Relaxed structures from a DFT study of the asymmetric 48.9° grain boundary (1 -4 0)/(-10 -2 7) (Σ51) in L12 Al3Li

They can include metastable forms and reference structures, such as a clean host or a free molecule. Learned potentials proposed many of the starting structures, and made any amorphous part.

A form of the boundary (276 Al and 92 Li atoms), relaxed in r2SCAN:
368
Lattice="12.0028 0 -0.0095 0 16.4963 0.0073 1.0312 -1.0924 30.6697" pbc="T T T"
Al 6.001 0 0
Al 10.015 -0.001 0.004
Al 7.986 8.242 0.003
Al 3.992 8.268 -0.001
Li 3.977 1.94 0.472
Li 8.017 1.939 0.49
Li 11.997 1.943 0.493
Al 2.011 10.178 0.484
Al 6.005 10.182 0.476
Al 9.995 10.177 0.481
Al 1.991 3.885 0.973
Al 5.993 3.869 0.951
Al 10.008 3.878 0.977
Al 4.006 12.115 0.965
Al 8 12.119 0.973
Al 12.007 12.116 0.958
Li 12 5.82 1.444
Al 6.008 14.066 1.45
Li 3.991 5.837 1.459
Li 8.001 5.829 1.46
Al 2.003 14.074 1.456
Al 9.997 14.08 1.466
Al 2.021 7.771 1.94
Al 9.996 7.768 1.937
Al 4.008 16.014 1.93
Al 8.007 16.017 1.948
Al 5.993 7.771 1.953
Al 11.985 16.014 1.963
Al 5.985 1.449 2.414
Li 7.984 9.694 2.442
Li 11.989 9.682 2.404
Al 1.971 1.465 2.465
Al 10.017 1.472 2.497
Li 4.025 9.708 2.455
Al 3.976 3.391 2.907
Al 7.997 3.384 2.896
Al 12.012 3.398 2.921
Al 2.023 11.604 2.889
Al 6.023 11.613 2.915
Al 9.978 11.64 2.927
Al 5.983 5.323 3.34
Li 12.003 13.538 3.306
Li 4.034 13.561 3.331
Al 2.009 5.35 3.392
Al 10.016 5.323 3.382
Li 8.001 13.574 3.367
Al 12.021 7.257 3.825
Al 3.945 7.314 3.929
Al 8.021 7.284 3.896
Al 2.025 15.533 3.861
Al 6.013 15.531 3.871
Al 9.919 15.515 3.941
Li 3.917 0.973 4.359
Li 8.026 1.008 4.414
Al 9.951 9.224 4.403
Al 2.072 9.263 4.386
Al 6.002 9.253 4.446
Li 11.988 1.027 4.479
Al 5.975 2.9 4.775
Al 11.992 11.127 4.772
Al 1.998 2.931 4.938
Al 10.023 2.966 4.931
Al 8.02 11.118 4.943
Al 4.018 11.184 4.923
Li 8.005 4.875 5.206
Li 12.083 4.876 5.243
Al 2.068 13.129 5.198
Al 6.072 13.12 5.237
Li 3.91 4.899 5.312
Al 9.943 13.093 5.345
Al 12.002 15.011 5.55
Al 5.975 6.788 5.608
Al 10.067 6.783 5.731
Al 4.07 14.94 5.775
Al 2.005 6.875 5.943
Al 7.963 15.11 5.94
Al 5.873 0.565 6.136
Al 11.996 8.743 6.096
Li 7.939 8.56 6.548
Li 1.931 0.33 6.629
Li 4.073 8.764 6.718
Li 10.018 0.605 6.825
Al 4.022 2.552 6.77
Al 7.993 2.654 6.813
Al 1.994 10.852 6.79
Al 6.011 10.846 6.912
Al 11.96 2.69 6.986
Al 5.987 4.395 6.997
Li 10.24 10.746 7.006
Al 12.059 12.752 6.972
Al 7.978 12.761 7.334
Al 1.864 4.563 7.432
Al 11.068 5.273 7.69
Al 5.184 13.431 7.728
Li 2.365 13.805 8
Li 8.26 5.468 8.082
Al 11.888 15.317 8.118
Al 7.383 0.359 8.224
Al 5.85 6.995 8.165
Al 1.369 8.577 8.281
Li 4.456 -0.051 8.502
Al 3.193 6.666 8.647
Li 10.457 8.122 8.637
Al 9.254 14.96 8.638
Al 2.254 2.123 8.673
Al 8.243 10.292 8.696
Al 9.867 3.182 8.838
Al 3.883 11.394 8.779
Li 11.784 1.331 9.422
Al 5.112 4.73 9.395
Al 5.778 9.547 9.36
Al 11.126 13.017 9.404
Al 7.163 2.86 9.511
Li 1.156 11.127 9.504
Al 0.612 6.255 9.578
Al 6.656 14.531 9.57
Al 7.86 7.714 9.808
Al 1.846 16.021 9.812
Al 8.532 12.593 10.065
Al 9.178 0.897 10.189
Li 2.506 4.357 10.164
Al 9.912 5.728 10.249
Al 3.196 9.129 10.207
Li 3.891 14.007 10.288
Al 10.447 10.577 10.423
Al 4.471 2.339 10.457
Al 5.862 12.05 10.736
Al 11.19 15.482 10.743
Al 11.839 3.813 10.831
Li 5.151 7.203 10.763
Li 6.485 0.479 10.919
Al 0.481 8.714 10.898
Al 7.195 5.272 11.081
Al 1.201 13.571 11.108
Al 1.816 1.893 11.33
Li 7.796 10.128 11.352
Al 2.513 6.76 11.507
Al 8.538 14.997 11.511
Li 9.155 3.34 11.587
Al 3.17 11.592 11.552
Al 3.851 -0.043 11.73
Al 9.856 8.178 11.718
Al 4.513 4.781 12.031
Li 10.504 13.047 12.025
Al 5.153 9.654 12.132
Al 11.158 1.412 12.161
Al 5.853 14.514 12.232
Li 11.846 6.266 12.266
Al 6.507 2.86 12.41
Al 0.506 11.115 12.375
Al 7.184 7.69 12.56
Li 1.194 15.97 12.594
Al 1.817 4.329 12.812
Al 7.82 12.572 12.761
Al 8.492 0.926 12.909
Li 2.488 9.18 12.913
Al 9.18 5.768 13.034
Al 3.19 14.014 13.055
Li 3.826 2.374 13.239
Al 9.839 10.625 13.195
Al 4.502 7.231 13.448
Al 10.503 15.483 13.449
Li 5.18 12.085 13.527
Al 11.162 3.837 13.565
Al 5.832 0.437 13.693
Al 11.84 8.69 13.69
Al 0.522 13.535 13.85
Li 6.521 5.291 13.885
Al 7.169 10.128 14.043
Al 1.157 1.89 14.072
Al 1.832 6.744 14.233
Li 7.822 14.988 14.23
Al 2.513 11.591 14.335
Al 8.5 3.35 14.367
Al 3.169 -0.057 14.496
Li 9.173 8.189 14.487
Al 3.828 4.807 14.73
Al 9.832 13.043 14.701
Li 10.498 1.414 14.882
Al 4.504 9.653 14.863
Al 11.171 6.25 15.008
Al 5.168 14.494 15.002
Li 11.852 11.109 15.136
Al 5.845 2.863 15.152
Al 12.506 -0.539 15.326
Al 6.505 7.709 15.336
Li 1.158 4.308 15.536
Al 7.164 12.554 15.519
Al 7.842 0.924 15.669
Al 1.839 9.168 15.663
Al 8.506 5.765 15.808
Li 2.511 14.004 15.789
Al 9.182 10.61 15.941
Al 3.177 2.374 15.97
Li 3.836 7.229 16.185
Al 9.84 15.475 16.175
Al 10.497 3.826 16.336
Al 4.51 12.068 16.305
Li 5.187 0.43 16.442
Al 11.178 8.674 16.438
Al 5.841 5.289 16.628
Al 11.853 13.527 16.599
Al 12.488 1.883 16.821
Li 6.489 10.126 16.786
Al 1.169 6.728 16.981
Al 7.178 14.981 16.978
Li 7.83 3.332 17.144
Al 1.848 11.581 17.106
Al 2.507 -0.066 17.222
Al 8.508 8.186 17.223
Li 9.184 13.044 17.432
Al 3.17 4.792 17.476
Al 9.82 1.404 17.616
Al 3.83 9.649 17.637
Li 10.521 6.238 17.758
Al 4.518 14.491 17.762
Al 5.19 2.845 17.91
Al 11.193 11.089 17.859
Li 11.816 -0.552 18.077
Al 5.825 7.727 18.111
Al 12.503 4.303 18.296
Al 6.502 12.557 18.261
Al 7.156 0.904 18.439
Li 1.164 9.152 18.405
Al 7.856 5.764 18.539
Al 1.852 14.006 18.51
Li 2.506 2.371 18.646
Al 8.497 10.637 18.64
Al 9.159 15.46 18.941
Al 3.153 7.24 18.953
Al 9.839 3.825 19.119
Li 3.855 12.077 19.084
Al 4.472 0.421 19.16
Al 10.497 8.657 19.164
Li 5.213 5.29 19.319
Al 11.194 13.524 19.341
Al 11.809 1.847 19.563
Al 5.815 10.146 19.59
Al 12.529 6.703 19.773
Al 1.171 11.604 19.84
Li 6.525 14.939 19.752
Al 1.819 -0.064 19.928
Al 7.148 3.368 19.935
Li 7.859 8.215 19.908
Al 2.563 4.841 20.248
Al 8.539 13.079 20.214
Li 9.119 1.41 20.383
Al 3.098 9.689 20.422
Al 9.814 6.289 20.464
Li 10.503 11.061 20.507
Al 3.832 14.52 20.482
Al 4.477 2.825 20.606
Al 11.164 -0.603 20.859
Al 5.15 7.703 20.863
Al 6.354 0.886 21.101
Al 12.398 9.163 21.093
Li 11.854 4.291 21.167
Al 5.847 12.558 21.16
Li 1.226 14.087 21.249
Al 1.884 2.4 21.267
Al 7.232 5.87 21.311
Al 7.897 10.687 21.276
Al 3.142 12.236 21.833
Al 9.126 4.023 21.892
Al 3.756 0.457 22.033
Al 4.767 5.126 21.975
Li 2.553 7.296 22.034
Al 9.817 8.752 22.024
Al 10.755 13.295 21.998
Li 8.554 15.469 22.169
Al 11.641 6.841 22.39
Al 5.626 15.059 22.447
Al 7.16 8.422 22.506
Al 1.122 0.101 22.553
Li 4.75 9.949 22.589
Li 10.645 1.612 22.671
Al 7.826 1.987 22.943
Al 1.942 10.145 22.981
Al 11.146 10.855 23.239
Al 5.031 2.657 23.337
Al 0.951 2.665 23.699
Li 2.77 4.672 23.665
Al 7.022 11.023 23.674
Al 1.049 12.728 23.685
Al 6.999 4.571 23.759
Li 2.992 14.812 23.846
Al 11.016 4.565 23.881
Al 5.017 12.763 23.858
Al 8.988 12.866 23.901
Li 8.937 6.653 23.953
Li 11.078 15.088 24.042
Li 5.07 6.858 24.123
Al 7.137 14.853 24.535
Al 1.014 6.675 24.575
Al 5.047 0.308 24.731
Al 11.005 8.543 24.728
Al 8.94 0.478 24.896
Al 2.943 8.635 24.94
Al 1.008 0.407 25.121
Al 7.035 8.63 25.063
Al 3.067 2.324 25.326
Al 6.937 2.297 25.434
Li 0.926 10.542 25.428
Li 9.099 10.518 25.359
Al 10.942 2.289 25.473
Li 5.004 10.543 25.465
Al 8.992 4.234 25.748
Al 4.99 4.3 25.728
Al 2.986 12.452 25.74
Al 11.011 12.486 25.733
Al 1.018 4.291 25.899
Al 7.034 12.517 25.896
Al 7.008 6.164 26.225
Li 1.021 14.391 26.192
Al 3.059 6.193 26.268
Al 10.938 6.155 26.285
Li 4.984 14.41 26.257
Li 9.092 14.445 26.312
Al 3.091 -0.097 26.73
Al 9.064 8.103 26.742
Al 6.996 -0.114 26.8
Al 10.985 -0.116 26.81
Al 4.989 8.134 26.775
Al 0.989 8.161 26.846
Li 5.009 1.843 27.304
Li 8.976 1.856 27.34
Al 2.993 10.095 27.289
Al 7.026 10.095 27.331
Al 11 10.068 27.279
Li 1.007 1.879 27.365
Al 3.031 3.777 27.744
Al 6.986 3.805 27.756
Al 10.987 3.813 27.782
Al 0.997 12.02 27.75
Al 5.012 12.033 27.775
Al 9.034 12.027 27.764
Li 5.026 5.724 28.229
Li 8.985 5.709 28.216
Al 2.993 13.946 28.174
Al 11.038 13.953 28.206
Li 1.02 5.736 28.267
Al 7.025 13.968 28.257
Al 1.024 -0.596 28.708
Al 5.003 -0.599 28.723
Al 9.001 -0.596 28.741
Al 3.013 7.649 28.734
Al 7.016 7.646 28.718
Al 10.989 7.646 28.731
Al 3.013 1.338 29.205
Al 11.007 1.344 29.215
Al 7.002 1.351 29.221
Li 1.01 9.598 29.227
Li 5.008 9.589 29.211
Li 9.018 9.58 29.212
Al 1.003 3.301 29.713
Al 5.01 3.298 29.698
Al 9.003 3.302 29.707
Al 3.001 11.539 29.694
Al 7.017 11.548 29.72
Al 11.018 11.533 29.698
Al 3.014 5.24 30.19
Al 7.005 5.235 30.195
Al 10.999 5.24 30.187
Li 4.992 13.479 30.181
Li 9.033 13.478 30.199
Li 13.015 13.474 30.169
Al 2.995 -1.077 30.66
Al 1.031 7.156 30.67

A form of the boundary (276 Al and 92 Li atoms), relaxed in r2SCAN:
368
Lattice="12.0028 0 -0.0012 0 16.4963 0.0011 1.0727 -1.1464 30.6413" pbc="T T T"
Al 1.986 0.002 -0.001
Al 6.001 0 0
Al 10.014 0 0
Al 0 8.248 0
Al 7.987 8.239 -0.003
Al 4.013 8.259 0.003
Li 3.976 1.939 0.469
Li 8.02 1.944 0.473
Li 12.001 1.941 0.485
Al 2.009 10.181 0.493
Al 6.003 10.184 0.478
Al 9.993 10.178 0.484
Al 5.993 3.868 0.939
Al 1.994 3.884 0.966
Al 10.011 3.875 0.968
Al 4.008 12.118 0.978
Al 7.999 12.119 0.982
Al 12.003 12.117 0.971
Li 12 5.818 1.438
Li 3.994 5.838 1.455
Li 8.006 5.827 1.451
Al 1.997 14.071 1.472
Al 6.01 14.069 1.46
Al 9.993 14.084 1.477
Al 2.023 7.771 1.937
Al 9.999 7.764 1.934
Al 4.004 16.015 1.934
Al 8.003 16.023 1.942
Al 5.997 7.772 1.95
Al 11.985 16.015 1.966
Al 5.991 1.454 2.4
Li 7.982 9.69 2.433
Li 11.987 9.686 2.412
Al 1.973 1.465 2.46
Al 10.018 1.471 2.489
Li 4.03 9.711 2.457
Al 3.981 3.389 2.897
Al 8.004 3.388 2.885
Al 12.013 3.398 2.909
Al 2.019 11.61 2.899
Al 6.021 11.617 2.925
Al 9.972 11.639 2.937
Al 5.99 5.32 3.331
Li 11.993 13.54 3.326
Al 2.013 5.348 3.381
Al 10.021 5.321 3.374
Li 4.03 13.574 3.352
Li 7.994 13.577 3.38
Al 12.024 7.254 3.82
Al 3.948 7.314 3.924
Al 8.029 7.284 3.888
Al 2.012 15.535 3.873
Al 6.026 15.546 3.874
Al 9.909 15.518 3.947
Li 3.922 0.966 4.354
Li 8.024 1.011 4.405
Al 9.955 9.224 4.398
Al 2.07 9.254 4.383
Al 6.006 9.258 4.449
Li 11.987 1.037 4.462
Al 5.977 2.897 4.759
Al 11.987 11.139 4.801
Al 2.004 2.932 4.92
Al 10.024 2.966 4.924
Al 8.023 11.11 4.945
Al 4.018 11.18 4.93
Li 8.015 4.873 5.201
Li 12.091 4.871 5.233
Al 2.08 13.142 5.232
Li 3.917 4.902 5.295
Al 6.048 13.131 5.253
Al 9.942 13.089 5.368
Al 5.982 6.787 5.594
Al 11.964 15.03 5.566
Al 10.076 6.771 5.727
Al 4.045 14.951 5.821
Al 2.009 6.868 5.936
Al 7.951 15.108 5.937
Al 5.864 0.575 6.141
Al 11.995 8.735 6.09
Li 7.952 8.547 6.532
Li 1.947 0.332 6.612
Li 4.086 8.75 6.723
Li 10.065 0.609 6.82
Al 4.024 2.564 6.752
Al 7.997 2.632 6.797
Al 1.991 10.817 6.781
Al 6.001 10.849 6.929
Al 11.988 2.685 6.97
Al 5.996 4.39 6.972
Al 12.105 12.758 7.006
Li 10.28 10.755 7.063
Al 7.981 12.733 7.33
Al 1.892 4.543 7.416
Al 11.08 5.253 7.682
Al 5.212 13.446 7.755
Al 2.477 13.856 7.972
Li 8.262 5.404 8.104
Al 12.057 15.227 8.141
Al 7.451 0.299 8.169
Al 5.866 6.965 8.152
Al 1.377 8.55 8.271
Li 4.524 -0.073 8.514
Al 3.212 6.642 8.637
Li 10.473 8.086 8.628
Li 9.33 14.888 8.644
Al 2.289 2.092 8.669
Al 8.237 10.253 8.689
Al 9.9 3.14 8.817
Al 3.855 11.419 8.778
Al 5.777 9.51 9.341
Li 11.835 1.262 9.376
Al 5.142 4.693 9.378
Al 11.154 12.961 9.42
Al 7.188 2.811 9.49
Li 1.168 11.096 9.495
Al 0.633 6.229 9.566
Al 6.717 14.495 9.572
Al 7.874 7.687 9.798
Al 1.979 15.988 9.792
Li 2.536 4.334 10.147
Al 8.556 12.546 10.065
Al 9.223 0.849 10.156
Al 9.937 5.697 10.242
Al 3.208 9.106 10.189
Li 3.946 13.986 10.299
Al 4.505 2.307 10.446
Al 10.466 10.538 10.425
Al 5.879 12.018 10.713
Al 11.241 15.434 10.699
Al 11.873 3.78 10.803
Li 5.173 7.163 10.751
Li 6.534 0.436 10.887
Al 0.504 8.679 10.893
Al 7.227 5.232 11.066
Al 1.244 13.518 11.09
Al 1.853 1.879 11.328
Li 7.814 10.101 11.34
Al 2.539 6.734 11.493
Al 8.575 14.955 11.506
Li 9.19 3.291 11.558
Al 3.197 11.556 11.551
Al 3.893 -0.067 11.724
Al 9.875 8.143 11.707
Al 4.542 4.747 12.014
Li 10.527 13.012 12.022
Al 11.208 1.372 12.127
Al 5.177 9.627 12.113
Al 5.887 14.484 12.231
Li 11.873 6.234 12.253
Al 6.539 2.824 12.387
Al 0.529 11.084 12.367
Al 7.21 7.655 12.545
Li 1.231 15.936 12.567
Al 1.844 4.297 12.794
Al 7.848 12.535 12.761
Al 8.533 0.889 12.878
Li 2.517 9.15 12.903
Al 9.21 5.728 13.019
Al 3.217 13.983 13.04
Li 3.861 2.342 13.227
Al 9.864 10.589 13.193
Al 4.53 7.199 13.435
Al 10.548 15.442 13.433
Al 11.191 3.801 13.54
Li 5.204 12.054 13.518
Al 5.874 0.405 13.681
Al 11.867 8.656 13.679
Al 0.552 13.5 13.837
Li 6.553 5.256 13.867
Al 7.199 10.097 14.032
Al 1.186 1.859 14.061
Al 1.864 6.715 14.218
Li 7.863 14.954 14.213
Al 8.533 3.311 14.346
Al 2.542 11.56 14.33
Al 3.203 -0.091 14.485
Li 9.201 8.152 14.471
Al 3.859 4.778 14.71
Al 9.865 13.009 14.689
Al 4.538 9.623 14.849
Li 10.532 1.38 14.862
Al 11.199 6.218 14.99
Al 5.2 14.467 14.993
Al 5.877 2.829 15.137
Li 11.887 11.072 15.13
Al 12.538 -0.572 15.319
Al 6.536 7.676 15.321
Li 1.185 4.28 15.512
Al 7.196 12.523 15.505
Al 7.872 0.885 15.649
Al 1.873 9.134 15.651
Al 8.535 5.729 15.792
Li 2.541 13.971 15.78
Al 9.213 10.574 15.932
Al 3.207 2.343 15.952
Li 3.872 7.2 16.17
Al 9.87 15.443 16.156
Al 10.53 3.792 16.312
Al 4.539 12.041 16.296
Li 5.209 0.398 16.429
Al 11.208 8.637 16.424
Al 5.874 5.255 16.61
Al 11.886 13.493 16.58
Al 12.52 1.852 16.805
Li 6.52 10.096 16.775
Al 1.205 6.696 16.963
Al 7.199 14.947 16.961
Li 7.868 3.298 17.123
Al 1.881 11.551 17.102
Al 2.524 -0.09 17.208
Al 8.543 8.152 17.207
Al 3.208 4.763 17.448
Li 9.211 13.01 17.414
Al 9.855 1.369 17.601
Al 3.863 9.624 17.623
Li 10.556 6.202 17.739
Al 11.229 11.055 17.848
Al 4.54 14.463 17.764
Al 5.224 2.817 17.881
Li 11.841 -0.584 18.075
Al 5.862 7.697 18.096
Al 12.543 4.268 18.274
Al 6.533 12.527 18.254
Al 7.185 0.868 18.41
Li 1.2 9.118 18.388
Al 7.895 5.725 18.528
Al 1.864 13.98 18.514
Li 2.545 2.34 18.619
Al 8.53 10.605 18.628
Al 3.197 7.209 18.935
Al 9.179 15.419 18.917
Al 4.497 0.397 19.136
Al 9.875 3.796 19.09
Al 10.534 8.618 19.149
Li 3.882 12.061 19.083
Li 5.258 5.251 19.301
Al 11.219 13.473 19.314
Al 11.828 1.834 19.552
Al 5.845 10.12 19.575
Al 12.568 6.673 19.749
Al 1.2 11.572 19.839
Li 6.539 14.916 19.755
Al 1.831 -0.082 19.942
Al 7.193 3.333 19.928
Li 7.899 8.189 19.89
Al 2.606 4.814 20.217
Al 8.567 13.045 20.196
Li 9.127 1.366 20.343
Al 3.136 9.655 20.399
Al 9.865 6.246 20.452
Li 10.537 11.018 20.494
Al 3.849 14.503 20.485
Al 4.517 2.805 20.576
Al 11.094 -0.636 20.849
Al 5.198 7.665 20.844
Al 6.355 0.857 21.069
Li 11.904 4.256 21.146
Al 12.44 9.123 21.075
Al 1.918 2.391 21.221
Al 5.884 12.541 21.151
Al 7.296 5.842 21.301
Al 7.93 10.659 21.264
Li 1.237 14.09 21.265
Al 3.173 12.212 21.825
Al 9.217 3.933 21.864
Li 3.742 0.464 21.998
Al 4.835 5.099 21.952
Li 2.6 7.266 22.013
Al 9.86 8.71 22.004
Al 10.783 13.26 21.972
Li 8.548 15.425 22.128
Al 11.695 6.802 22.37
Al 1.015 0.125 22.5
Al 7.206 8.387 22.49
Li 4.81 9.948 22.537
Al 5.621 15.053 22.473
Al 10.595 1.496 22.67
Al 7.86 1.906 22.887
Al 1.992 10.099 22.959
Al 11.18 10.809 23.225
Al 5.091 2.619 23.311
Al 0.968 2.594 23.635
Li 2.793 4.597 23.579
Al 7.071 4.503 23.713
Al 7.077 10.962 23.67
Al 1.084 12.667 23.672
Al 5.075 12.72 23.845
Li 3.007 14.743 23.822
Al 11.082 4.534 23.861
Li 8.986 6.602 23.918
Al 9.048 12.788 23.89
Li 11.125 15.02 24.029
Li 5.12 6.805 24.109
Al 7.208 14.776 24.501
Al 1.078 6.617 24.551
Al 5.121 0.244 24.704
Al 11.063 8.484 24.706
Al 9.027 0.401 24.821
Al 2.997 8.581 24.915
Al 7.09 8.565 25.048
Al 1.108 0.321 25.075
Al 3.13 2.263 25.273
Li 9.155 10.45 25.347
Al 7.025 2.221 25.389
Al 10.993 2.21 25.41
Li 0.982 10.481 25.408
Li 5.058 10.479 25.441
Al 5.049 4.242 25.697
Al 9.054 4.172 25.712
Al 3.048 12.386 25.718
Al 11.069 12.419 25.721
Al 1.085 4.213 25.84
Al 7.095 12.455 25.882
Al 3.118 6.128 26.243
Al 7.066 6.094 26.193
Li 1.085 14.315 26.179
Li 5.049 14.341 26.236
Al 11.002 6.098 26.259
Li 9.151 14.386 26.288
Al 3.163 -0.166 26.694
Al 9.124 8.038 26.717
Al 7.046 -0.194 26.768
Al 11.06 -0.183 26.769
Al 1.048 8.098 26.821
Al 5.043 8.068 26.753
Li 1.08 1.812 27.315
Li 5.078 1.775 27.261
Li 9.042 1.778 27.29
Al 3.052 10.031 27.267
Al 7.082 10.032 27.31
Al 11.06 10.004 27.26
Al 3.1 3.713 27.704
Al 7.051 3.735 27.717
Al 11.054 3.742 27.742
Al 1.059 11.954 27.733
Al 9.091 11.963 27.744
Al 5.068 11.964 27.757
Li 9.043 5.641 28.184
Li 1.086 5.666 28.23
Li 5.09 5.662 28.208
Al 3.055 13.881 28.153
Al 7.081 13.898 28.242
Al 11.099 13.887 28.182
Al 1.087 -0.663 28.675
Al 5.069 -0.671 28.699
Al 9.069 -0.663 28.708
Al 3.073 7.588 28.707
Al 7.075 7.58 28.691
Al 11.05 7.581 28.704
Al 3.08 1.268 29.164
Al 7.062 1.283 29.181
Al 11.075 1.28 29.169
Li 1.072 9.534 29.204
Li 5.067 9.525 29.191
Li 9.078 9.514 29.187
Al 1.069 3.235 29.67
Al 5.073 3.233 29.66
Al 9.064 3.234 29.664
Al 3.061 11.476 29.673
Al 7.079 11.484 29.702
Al 11.078 11.468 29.676
Al 11.064 5.171 30.148
Al 3.08 5.174 30.157
Al 7.069 5.168 30.163
Li 1.071 13.41 30.156
Li 5.052 13.408 30.168
Li 9.096 13.413 30.173
